Relaxed surfaces of HfTi5N5 (Cm)

Miller indices refer to the conventional cell with roughly a = 5.3 Å, b = 9.1 Å, c = 5.3 Å, beta = 109.5°. A slab's termination, or an adsorbate's site, needn't be the most stable one. Unless it was free, the lattice is the bulk crystal's, which may come from another functional.

A (131) slab (5 Hf, 25 N and 25 Ti atoms), relaxed in r2SCAN with the first 11 atoms held:
55
Lattice="6.7952 0 0 2.6665 8.0853 0 0 0 23.7806" pbc="T T F"
Ti 1.776 1.639 11.849
Ti 3.052 5.734 11.802
Hf 5.77 0.306 11.886
N 3.706 1.012 11.871
Ti 4.328 3.072 11.907
N 2.344 3.703 11.856
Ti 7.139 4.471 11.882
N 5.083 5.047 11.916
N 7.774 6.387 11.886
N 3.721 7.737 11.9
Ti 5.696 7.07 11.978
N 3.788 1.011 7.508
N 5.044 5.033 7.493
N 7.814 6.371 7.524
N 3.697 7.728 7.529
Hf 1.701 1.611 7.619
N 6.453 2.385 7.556
Ti 5.711 0.288 7.718
Ti 4.55 2.979 7.692
Ti 7.008 4.506 7.714
Ti 3.106 5.849 7.714
Ti 5.785 7.057 7.652
N 5.776 0.333 9.705
N 1.704 1.678 9.727
Ti 6.48 2.36 9.673
N 4.413 3.008 9.734
N 2.992 5.735 9.736
Ti 7.842 6.364 9.726
Ti 3.743 1.069 9.755
Ti 2.335 3.697 9.828
N 7.149 4.357 9.764
Hf 5.072 5.043 9.761
Ti 3.654 7.776 9.771
Ti 3.74 1.016 13.948
N 1.671 1.678 14.029
N 4.432 3.023 14.029
Hf 2.356 3.707 14.017
N 7.069 4.38 14.013
Ti 5.128 5.028 13.988
Ti 7.72 6.428 14.041
N 5.724 7.072 14.042
Ti 3.711 7.813 14.01
N 5.782 0.334 14.057
Ti 6.401 2.355 14.105
Ti 5.904 0.249 16.051
Ti 1.542 1.76 16.076
Ti 4.435 3.165 16.052
Ti 7.149 4.392 16.054
Ti 2.961 5.713 16.133
N 6.391 2.345 16.201
N 5.055 5.031 16.247
Hf 5.678 7.019 16.151
N 2.353 3.667 16.284
N 7.791 6.422 16.276
N 3.666 7.775 16.252

A (10-1) slab (5 Hf, 25 N and 25 Ti atoms), relaxed in r2SCAN with the first 11 atoms held:
55
Lattice="6.0717 0 0 0 9.1451 0 0 0 23.6412" pbc="T T F"
Ti 4.55 0 11.757
Ti 1.475 2.974 11.838
Ti 1.475 6.171 11.838
Hf 1.52 0 11.884
N 3.069 1.535 11.854
N 6.042 1.535 11.86
Ti 4.595 2.957 11.869
N 0.001 4.573 11.867
Ti 4.595 6.188 11.869
N 3.069 7.61 11.854
N 6.042 7.61 11.86
N 0.019 1.586 7.51
N 3.03 4.573 7.537
N 0.019 7.559 7.51
Hf 4.581 0 7.636
N 3.013 1.542 7.555
N 3.013 7.603 7.555
Ti 1.588 2.93 7.718
Ti 4.459 2.994 7.699
Ti 1.588 6.215 7.718
Ti 4.459 6.151 7.699
Ti 1.504 0 7.752
Ti 3.023 4.573 9.64
N 4.557 0 9.711
Ti 6.047 1.582 9.721
N 1.552 3.037 9.735
N 4.521 3.034 9.731
N 1.552 6.108 9.735
N 4.521 6.111 9.731
Ti 6.047 7.564 9.721
Ti 3.074 1.597 9.761
Hf 0.001 4.573 9.765
Ti 3.074 7.548 9.761
Ti 6.067 4.573 13.872
N 1.525 0 14
Ti 0.016 1.589 13.992
Ti 3.007 1.584 13.953
N 1.488 3.023 13.988
N 4.584 3.032 13.971
Hf 3.035 4.573 13.997
N 1.488 6.122 13.988
N 4.584 6.113 13.971
Ti 0.016 7.556 13.992
Ti 3.007 7.561 13.953
Ti 1.51 0 15.975
Ti 1.587 2.953 16.017
Ti 4.488 2.954 15.987
Ti 1.587 6.192 16.017
Ti 4.488 6.191 15.987
Hf 4.581 0 16.097
N 3.015 1.543 16.172
N 0.029 1.587 16.213
N 3.038 4.573 16.175
N 0.029 7.558 16.213
N 3.015 7.602 16.172
